Relaxed structures: RbMnF3

Biaxial strain was applied to RbMnF3 in the (001) plane. Positive strain is tensile. Indices refer to the conventional cell of the ordered crystal (Pm-3m). The atoms and the rest of the lattice relaxed, so that the only stress is the imposed one.

RbMnF3 (Pm-3m), -2% biaxial strain in the (001) plane, spin-polarized, relaxed in PBEsol (Quantum ESPRESSO):
{"group": "P4/mmm", "cell": {"a": 4.122, "c": 4.276}, "sites": [["F", "1c", 0.5, 0.5, 0], ["F", "2e", 0, 0.5, 0.5], ["Mn", "1d", 0.5, 0.5, 0.5], ["Rb", "1a", 0, 0, 0]]}

RbMnF3 (Pm-3m), -1% biaxial strain in the (001) plane, spin-polarized, relaxed in PBEsol (Quantum ESPRESSO):
{"group": "P4/mmm", "cell": {"a": 4.164, "c": 4.242}, "sites": [["F", "1c", 0.5, 0.5, 0], ["F", "2e", 0, 0.5, 0.5], ["Mn", "1d", 0.5, 0.5, 0.5], ["Rb", "1a", 0, 0, 0]]}

RbMnF3 (Pm-3m), +1% biaxial strain in the (001) plane, spin-polarized, relaxed in PBEsol (Quantum ESPRESSO):
{"group": "P4/mmm", "cell": {"a": 4.248, "c": 4.174}, "sites": [["F", "1c", 0.5, 0.5, 0], ["F", "2e", 0, 0.5, 0.5], ["Mn", "1d", 0.5, 0.5, 0.5], ["Rb", "1a", 0, 0, 0]]}

RbMnF3 (Pm-3m), +2% biaxial strain in the (001) plane, spin-polarized, relaxed in PBEsol (Quantum ESPRESSO):
{"group": "P4/mmm", "cell": {"a": 4.29, "c": 4.143}, "sites": [["F", "1c", 0.5, 0.5, 0], ["F", "2e", 0, 0.5, 0.5], ["Mn", "1d", 0.5, 0.5, 0.5], ["Rb", "1a", 0, 0, 0]]}

RbMnF3 (Pm-3m), +2% biaxial strain in the (001) plane, other dimensions held, spin-polarized, relaxed in PBEsol (Quantum ESPRESSO):
{"group": "P4/mmm", "cell": {"a": 4.29, "c": 4.206}, "sites": [["F", "1c", 0.5, 0.5, 0], ["F", "2e", 0, 0.5, 0.5], ["Mn", "1d", 0.5, 0.5, 0.5], ["Rb", "1a", 0, 0, 0]]}
